Relaxed structures: amorphous La54Zr32Si14 oxide

A learned potential made each cell by melting and quenching, and DFT then relaxed it at 0 K.

A cell of the glass, with its volume free (La20O64Si5Zr12), relaxed in r2SCAN+rVV10:
101
Lattice="11.4766 0 0 0 11.4766 0 0 0 11.4766" pbc="T T T"
O 6.671 7.78 0.124
O 2.035 1.645 0.21
O 2.908 4.505 0.211
La 7.212 10.268 0.218
O 8.471 4.715 0.287
O 10.139 2.554 0.37
O 3.909 7.007 0.471
O 5.08 0.259 0.632
O 10.013 7.847 0.727
O 7.607 2.348 0.926
O 1.383 6.706 0.885
Si 2.775 5.905 1.029
O 1.421 9.721 0.968
Si 8.941 3.355 1.124
Si 5.377 7.456 1.061
La 11.328 0.44 1.155
O 9.05 11.058 1.237
O 5.932 6.144 1.841
La 2.846 2.73 2.015
O 5.303 3.396 1.953
La 8.564 6.41 1.976
Zr 0.166 8.359 1.98
O 5.02 8.763 1.958
La 3.376 10.699 2.123
Zr 6.136 1.38 2.154
O 9.1 3.995 2.613
O 3.22 5.466 2.565
O 6.612 10.842 2.58
O 1.008 3.573 3.024
O 1.534 0.745 3.088
O 4.354 1.124 3.111
O 10.192 1.449 3.171
O 10.498 6.836 3.216
Zr 5.167 4.835 3.316
O 1.678 8.015 3.301
O 10.939 9.738 3.276
O 7.837 8.306 3.482
La 8.815 11.116 3.548
Zr 6.06 9.156 3.8
O 7.124 1.674 3.909
La 1.019 5.767 3.958
Zr 0.322 2.089 4.14
O 6.928 5.14 4.18
O 3.954 10.082 4.629
O 4.34 3.674 4.731
La 8.523 3.385 4.835
O 5.226 7.678 4.961
La 1.482 9.516 4.997
La 9.564 7.847 5.155
O 6.608 10.373 5.268
La 5.069 0.813 5.422
O 10.886 3.703 5.369
O 1.717 2.301 5.749
O 0.22 7.568 5.685
O 2.354 5.52 5.813
O 10.595 1.159 5.85
O 9.415 10.201 5.861
Zr 3.067 3.705 6.335
La 6.431 6.215 6.305
O 8.82 6.019 6.402
Zr 4.522 8.988 6.539
Si 10.408 11.229 6.629
O 7.202 4.109 6.896
O 2.628 8.642 6.853
O 0.392 10.585 6.906
O 6.834 1.422 7.012
O 4.193 2.165 7.225
Zr 0.093 2.75 7.173
O 6.667 8.443 7.326
O 4.913 10.729 7.452
La 1.099 6.63 7.574
La 7.465 10.635 7.6
O 4.482 4.701 7.763
O 1.495 4.032 7.857
O 4.691 7.268 7.911
Zr 6.012 2.901 8.037
O 9.763 0.004 8.093
O 9.879 3.149 8.174
Zr 8.844 4.955 8.21
O 0.836 1.488 8.609
O 10.54 5.974 8.698
Si 4.194 5.969 8.763
Zr 0.574 10.921 9.02
O 7.826 6.423 9.133
O 0.476 8.731 9.248
O 2.71 6.226 9.311
O 7.494 3.477 9.397
Zr 6.34 7.874 9.375
O 7.934 9.155 9.619
La 4.583 0.159 9.708
O 2.414 10.724 9.74
O 7.041 0.316 9.78
La 9.074 1.587 9.884
O 4.805 2.688 9.869
La 2.363 3.036 9.904
O 5.306 5.97 9.936
La 9.851 7.828 9.954
O 4.916 9.214 10.126
La 2.498 8.535 10.495
O 10.816 11.33 10.477
La 6.175 4.184 11.222

A cell of the glass, with its volume free (La20O64Si5Zr12), relaxed in r2SCAN+rVV10:
101
Lattice="11.4195 0 0 0 11.4195 0 0 0 11.4195" pbc="T T T"
O 10.014 6.752 0.019
O 3.921 9.637 0.045
O 0.667 2.433 0.279
O 5.495 4.096 0.278
O 5.273 6.724 0.34
O 9.265 1.748 0.471
Si 2.964 10.867 0.514
La 7.346 5.339 0.649
La 1.354 7.811 0.611
Zr 5.797 8.659 0.642
O 6.742 10.578 0.722
Zr 4.465 2.444 0.815
O 7.789 7.801 0.939
Si 9.376 7.55 1.296
O 10.246 8.929 1.317
O 1.738 10.177 1.4
La 8.977 11.061 1.385
O 0.576 5.046 1.48
O 3.576 0.483 1.667
La 10.581 3.105 2.139
O 8.179 3.721 2.075
O 6.097 1.999 2.172
O 3.509 3.506 2.244
O 5.145 8.764 2.53
La 3.961 5.753 2.671
O 2.269 7.388 2.689
Zr 1.218 0.18 2.844
O 9.553 6.861 2.751
Si 7.375 2.649 2.939
O 10.722 11.264 2.973
O 1.123 2.091 3.074
La 5.743 11.075 3.054
O 8.353 1.397 3.395
O 6.308 5.677 3.425
O 7.8 9.799 3.447
La 0.505 5.947 3.778
La 10 9.084 3.93
O 10.385 4.181 4.139
O 7.055 3.355 4.383
O 2.368 5.021 4.419
La 2.915 2.684 4.508
La 6.503 7.963 4.63
La 2.955 8.72 4.588
O 1.97 11.052 4.57
Si 6.159 4.677 4.717
O 4.809 1.115 4.895
O 4.357 6.996 4.957
O 0.546 8.255 4.962
O 5.096 9.83 5.034
O 4.694 4.17 5.06
Zr 8.989 1.119 5.41
La 9.13 5.297 5.637
O 9.028 7.842 5.736
O 9.827 10.657 5.706
O 10.976 1.517 5.856
O 6.764 5.389 6.065
O 0.039 5.702 6.269
O 7.436 11.25 6.26
Zr 5.301 11.399 6.378
O 8.597 2.633 6.536
La 0.668 11.121 6.593
La 3.438 5.49 6.661
O 2.289 3.245 6.813
Zr 0.323 7.56 6.962
O 2.295 7.851 7.03
Zr 8.589 9.576 7.007
O 6.739 8.527 7.075
La 11.359 3.225 7.43
O 10.783 9.311 7.587
O 3.67 10.885 7.555
O 5.669 1.377 7.9
O 9.262 4.737 7.928
La 6.895 3.509 8.009
O 1.04 1.146 8.413
O 4.541 4.11 8.466
La 3.463 1.898 8.743
O 4.505 6.839 8.723
Zr 6.592 7.434 8.781
O 11.284 6.985 8.85
O 8.497 10.25 8.864
La 3.355 8.966 9.003
O 8.597 7.342 9.081
O 10.238 2.139 9.444
Zr 9.927 5.682 9.521
O 0.33 4.512 9.608
O 6.633 5.484 9.634
La 6.608 0.044 9.821
O 7.633 2.218 9.846
O 5.95 8.955 9.896
La 10.298 8.982 9.873
O 1.388 8.914 10.079
Zr 4.506 5.247 10.21
Zr 0.349 0.998 10.349
Si 9.069 2.564 10.499
O 4.85 1.222 10.649
O 2.312 0.254 10.678
O 3.203 3.405 10.712
O 9.163 4.166 10.845
O 10.616 10.997 10.976
O 2.693 6.005 11.086
Zr 1.434 4.312 11.234

A cell of the glass, with its volume free (La20O64Si5Zr12), relaxed in r2SCAN+rVV10:
101
Lattice="11.3902 0 0 0 11.3902 0 0 0 11.3902" pbc="T T T"
La 9.284 1.094 0.011
O 9.144 5.756 0.548
O 1.927 10.688 0.459
La 4.543 10.768 0.522
O 0.047 4.433 0.729
La 5.417 6.329 0.79
O 10.014 8.629 0.808
O 2.474 2.529 0.921
Si 4.096 2.924 0.85
O 5.138 1.708 1.111
O 8.946 3.198 1.207
O 4.2 8.545 1.159
O 11.314 0.734 1.319
O 2.25 5.962 1.638
Si 8.718 4.752 1.752
O 6.978 7.803 1.887
O 4.427 4.028 2.015
La 11.104 6.93 1.979
O 7.138 4.905 2.054
O 1.37 8.741 2.286
La 8.384 9.405 2.265
Zr 1.199 10.776 2.479
La 0.231 2.926 2.566
La 6.638 2.642 2.749
O 3.184 10.995 2.769
O 4.818 6.543 2.942
O 7.771 0.511 3.133
O 9.626 5.04 3.072
Zr 3.216 5.344 3.244
La 3.773 8.692 3.407
O 9.417 7.743 3.459
O 1.094 1.031 3.831
La 6.847 6.533 4.041
O 1.95 3.908 4.087
O 5.025 2.316 4.314
O 10.027 2.717 4.292
O 0.033 10.051 4.353
O 2.656 6.8 4.574
O 5.591 11.051 4.586
Si 7.215 11.325 4.563
O 7.189 4.057 4.734
O 7.81 9.793 4.717
La 3.287 0.871 4.925
Zr 9.399 4.402 5.231
O 4.645 5.241 5.153
O 5.312 8.026 5.264
O 2.607 9.8 5.263
La 10.546 0.778 5.446
Si 1.035 9.65 5.611
La 9.571 8.279 5.672
Zr 5.409 3.551 5.772
O 7.648 0.862 5.875
O 11.197 5.122 5.881
O 8.367 6.184 6.016
Zr 1.645 4.207 6.058
O 0.529 8.255 6.244
Zr 3.862 6.843 6.293
O 0.757 2.469 6.604
O 3.531 3.056 6.573
La 5.762 9.924 6.668
O 9.642 10.304 6.661
O 0.821 10.835 6.773
O 8.945 3.519 6.966
O 4.221 0.24 7.158
O 2.33 5.719 7.244
O 6.311 3.131 7.616
O 3.978 8.501 7.55
O 5.336 6.254 7.682
Zr 8.081 1.907 7.841
O 9.966 1.115 7.922
La 7.48 5.308 8.083
La 0.206 6.753 8.253
O 9.79 8.291 8.338
Zr 10.634 10.207 8.362
La 2.652 10.383 8.441
Zr 0.189 2.32 8.533
La 4.305 2.201 8.761
O 6.861 0.512 8.887
O 0.07 4.303 9.042
O 6.744 9.248 8.965
O 0.879 9.004 9.059
Zr 4.974 7.668 9.237
O 0.611 0.294 9.349
O 9.345 5.787 9.31
O 2.028 2.574 9.391
O 8.59 2.898 9.685
Si 7.34 10.574 9.714
O 9.012 10.555 9.76
O 4.027 9.319 10.03
O 6.618 6.748 10.099
O 3.434 0.605 10.217
O 3.691 6.606 10.337
La 8.778 7.792 10.421
O 11.001 2.293 10.632
Zr 10.039 4.303 10.567
O 0.593 6.639 10.582
O 4.337 3.657 10.804
La 2.006 4.767 10.767
Zr 1.516 1.087 11.007
La 2.102 8.302 11.321
O 7.03 10.677 11.316

A cell of the glass, with its volume free (La20O64Si6Zr11), relaxed in r2SCAN+rVV10:
101
Lattice="11.3782 0 0 0 11.3782 0 0 0 11.3782" pbc="T T T"
La 4.127 5.727 0.17
O 11.013 5.879 0.254
O 6.271 7.024 0.281
O 2.129 4.276 0.41
Zr 2.804 9.302 0.367
O 10.924 0.672 0.635
Si 10.202 2.127 0.744
La 6.297 2.991 0.905
La 8.723 5.93 0.865
O 2.611 7.407 1.116
O 6.6 0.465 1.224
La 1.929 2.03 1.292
O 8.742 2.041 1.489
O 2.284 10.915 1.486
O 4.387 9.353 1.708
O 8.92 9.962 1.715
O 10.985 3.115 1.79
La 6.601 8.635 1.846
O 4.251 1.961 2.138
La 0.928 5.353 2.167
La 0.089 10.145 2.207
O 7.675 4.285 2.393
O 4.969 4.66 2.371
Zr 8.342 0.304 2.583
O 7.818 6.941 2.943
O 0.252 7.944 2.872
O 2.071 3.392 3.226
O 10.181 5.389 3.158
La 4.289 11.253 3.162
O 10.244 0.256 3.432
Zr 9.313 3.561 3.473
La 2.899 8.101 3.479
O 5.182 7.172 3.667
O 6.995 10.599 3.74
Zr 3.986 3.212 3.756
Zr 6.444 5.408 3.794
O 2.081 6.085 4.115
La 9.788 7.503 4.12
O 8.318 1.716 4.205
O 1.819 10.247 4.189
O 5.85 3.562 4.543
O 3.81 1.43 4.91
O 4.408 9.523 4.877
O 10.702 2.905 5.018
O 8.381 4.478 5.027
Zr 10.069 1.004 5.333
Si 7.405 10.303 5.333
O 7.197 8.706 5.543
O 3.352 4.258 5.623
Si 2.387 5.581 5.604
Zr 5.379 7.84 5.692
O 11.294 9.161 5.682
Si 1.127 10.234 5.666
O 9.003 10.429 5.664
O 6.064 5.953 5.84
O 0.543 0.369 6.041
La 6.936 2.436 6.197
O 3.331 6.782 6.244
O 6.533 11.367 6.178
O 1.05 5.188 6.429
O 9.654 7.107 6.441
La 1.771 2.616 6.498
La 10.034 4.79 6.742
O 8.953 1.451 6.934
O 2.134 9.895 6.912
La 4.334 10.992 6.855
Zr 9.769 8.908 7.226
O 4.971 8.707 7.52
O 5.198 2.553 7.797
La 4.885 4.925 7.758
O 2.834 1.032 7.928
O 11.15 2.839 8.049
O 8.182 3.533 8.231
La 2.589 7.859 8.237
O 2.783 3.776 8.488
O 8.289 9.195 8.495
O 7.001 5.818 8.706
O 11.13 8.779 8.712
Zr 9.475 1.886 8.845
O 10.363 0.112 8.973
O 9.665 5.435 9.136
La 1.253 11.219 9.177
Si 8.144 4.818 9.276
O 4.285 6.604 9.343
Zr 3.898 2.253 9.405
La 6.406 7.986 9.403
O 1.247 6.484 9.479
O 3.052 9.638 9.817
La 0.782 4.228 9.862
O 7.862 0.851 10.236
O 5.161 0.812 10.373
O 2.112 1.705 10.38
Zr 11.189 7.503 10.446
La 9.224 10.143 10.525
O 10.191 2.772 10.636
O 4.828 3.675 10.569
O 7.764 4.353 10.795
Si 6.522 0.167 10.947
O 9.223 7.852 10.94
O 6.708 9.925 10.87
O 0.645 9.183 11.32

A cell of the glass, with its volume free (La20O64Si5Zr12), relaxed in r2SCAN+rVV10:
101
Lattice="11.528 0 0 0 11.528 0 0 0 11.528" pbc="T T T"
O 10.488 11.417 0.013
Zr 2.243 0.459 0.081
Si 3.698 8.917 0.248
O 2.447 7.865 0.331
O 6.654 9.903 0.29
Zr 8.51 10.901 0.416
O 6.115 2.789 0.593
O 4.007 5.051 0.651
O 9.179 6.464 0.657
O 3.103 2.221 0.871
O 9.03 3.924 0.852
O 6.812 5.553 0.883
O 3.46 10.408 0.899
O 0.566 4.271 1.025
La 10.94 2.19 1.249
O 4.879 8.278 1.204
O 11.434 8.942 1.207
Si 8.349 5.3 1.439
O 8.703 1.267 1.485
Zr 2.438 4.069 1.555
Zr 1.073 7.434 1.943
O 1.244 0.371 1.975
Zr 6.296 9.576 2.31
O 8.391 10.215 2.424
O 5.91 0.068 2.585
La 4.907 2.265 2.649
O 2.353 5.957 2.613
La 4.919 6.466 2.883
La 11.103 10.523 2.85
O 11.161 6.604 2.993
O 7.007 7.821 2.957
O 8.361 5.204 3.073
O 1.634 8.747 3.314
O 10.768 3.21 3.37
O 2.389 3.322 3.426
La 3.097 10.641 3.354
O 5.625 4.441 3.499
La 7.902 0.63 3.835
O 4.951 9.376 3.958
La 9.038 7.324 4.172
La 0.726 5.046 4.341
O 6.464 2.238 4.391
O 3.862 0.911 4.586
O 10.374 0.894 4.591
O 10.585 9.254 4.643
Zr 7.251 4.236 4.696
Si 10.355 2.543 4.775
O 1.294 10.763 5.041
O 8.857 2.931 5.254
Zr 0.887 8.484 5.327
La 1.762 1.577 5.437
O 4.754 6.62 5.354
O 2.068 6.694 5.508
O 6.715 11.131 5.611
O 7.842 5.901 5.691
O 11.039 6.837 5.657
O 11.452 3.116 5.837
Zr 5.332 9.752 5.963
O 3.295 8.829 6.146
Si 3.474 7.168 6.165
La 5.283 1.66 6.368
O 6.555 3.731 6.68
La 10.448 10.819 6.707
O 3.206 2.425 6.913
O 6.373 8.313 6.866
O 8.923 8.977 6.93
O 0.594 9.01 7.217
La 6.038 5.876 7.544
O 4.62 10.973 7.46
O 3.67 6.684 7.704
La 10.402 7.158 7.815
O 9.753 1.192 7.898
La 8.843 3.268 7.914
Si 7.644 8.643 7.864
O 0.935 0.667 7.992
La 2.373 10.363 8.319
O 10.096 4.99 8.514
O 7.985 7.211 8.61
O 7.129 9.655 8.981
O 10.528 10.35 9.038
La 2.44 2.779 9.084
O 4.281 4.083 9.467
Zr 10.936 0.765 9.555
O 7.273 3.706 9.817
O 1.494 4.796 9.849
O 3.458 0.639 9.926
La 3.104 6.345 9.944
La 5.581 11.027 9.924
O 5.628 6.301 9.968
O 11.427 7.417 10.002
O 4.077 9.071 10.198
O 9.877 2.484 10.327
O 1.318 10.465 10.455
O 7.605 0.608 10.556
O 0.888 1.727 10.732
La 10.814 5.106 10.702
Zr 11.118 9.276 10.735
Zr 5.586 4.448 10.941
La 7.311 7.644 11.007
O 9.131 9.148 11.128
Zr 7.949 2.457 11.316

A cell of the glass, with its volume free (La20O64Si5Zr12), relaxed in r2SCAN+rVV10:
101
Lattice="11.2861 0 0 0 11.2861 0 0 0 11.2861" pbc="T T T"
O 9.445 7.176 0.337
O 8.197 0.077 0.525
O 3.06 3.884 0.534
Zr 4.198 0.179 0.621
O 2.752 10.05 0.587
O 0.111 10.831 0.595
O 0.202 3.861 0.696
Zr 10.909 5.867 0.797
La 10.431 1.62 0.98
O 8.896 4.782 0.977
O 1.167 7.266 1.033
O 5.077 2.135 1.076
La 7.307 6.767 1.334
Si 4.271 3.452 1.535
O 5.355 4.726 1.6
O 5.821 10.597 1.678
Si 7.423 10.737 1.815
O 1.384 1.517 1.933
O 8.028 9.194 1.956
O 3.523 7.123 2.212
La 7.421 3.11 2.387
O 3.563 0.103 2.634
Zr 1.428 10.798 2.551
O 0.197 8.959 2.743
La 1.361 3.635 2.774
O 11.273 5.755 2.827
O 9.589 2.907 2.94
Zr 1.549 7.361 3.005
O 7.825 0.366 3.09
O 3.797 3.469 3.102
O 5.875 7.177 3.287
O 10.899 0.224 3.371
O 7.745 5.361 3.423
Zr 4.381 5.676 3.432
La 4.767 9.314 3.46
O 2.504 8.993 3.835
La 9.577 9.535 3.834
O 2.473 5.647 4.079
O 6.475 2.897 4.62
La 9.687 4.546 4.594
O 1.826 0.075 4.693
La 3.785 1.387 4.76
O 9.271 7.196 4.849
Zr 7.11 6.79 4.941
O 7.139 8.946 4.9
O 1.321 2.749 4.971
O 5.456 11.018 5.144
Zr 0.031 0.999 5.285
O 5.243 5.623 5.303
La 7.653 1.004 5.458
O 9.581 11.031 5.591
O 9.976 2.483 5.876
O 0.002 8.603 5.872
O 11.283 5.865 5.968
Si 10.428 7.23 6
O 4.305 8.57 6.064
O 7.875 5.202 6.231
La 2.223 9.653 6.344
Zr 6.212 3.866 6.444
La 2.082 4.427 6.483
Zr 6.04 9.538 6.548
O 4.259 2.971 6.553
O 6.616 7.508 6.877
O 2.609 6.62 6.984
O 3.489 0.278 7.119
O 0.397 0.224 7.187
O 7.468 2.56 7.313
O 9.764 7.379 7.498
O 7.284 10.845 7.454
Zr 4.484 6.987 7.576
La 9.648 10 7.679
O 5.678 5.271 7.987
La 10.046 2.587 8.208
O 0.554 4.104 8.233
Zr 3.861 1.758 8.394
La 7.899 6.387 8.466
La 0.813 7.124 8.558
O 5.27 8.693 8.61
O 2.25 8.935 8.816
O 2.986 3.523 8.907
O 9.489 0.415 9.22
O 5.525 2.381 9.19
O 3.754 6.41 9.431
O 10.95 9.073 9.399
O 9.309 4.565 9.503
La 7.26 0.848 9.609
O 7.673 8.912 9.711
La 1.251 10.94 9.766
O 0.343 2.023 10.036
Si 6.062 9.041 10.013
Zr 1.327 3.751 10.138
La 4.904 4.498 10.067
O 3.244 0.948 10.2
O 0.823 5.75 10.355
O 5.554 10.568 10.385
O 7.093 5.312 10.551
Si 8.38 4.297 10.799
O 8.037 2.734 11.019
La 3.135 7.838 11.142
O 5.633 7.994 11.201
La 9.67 9.406 11.254
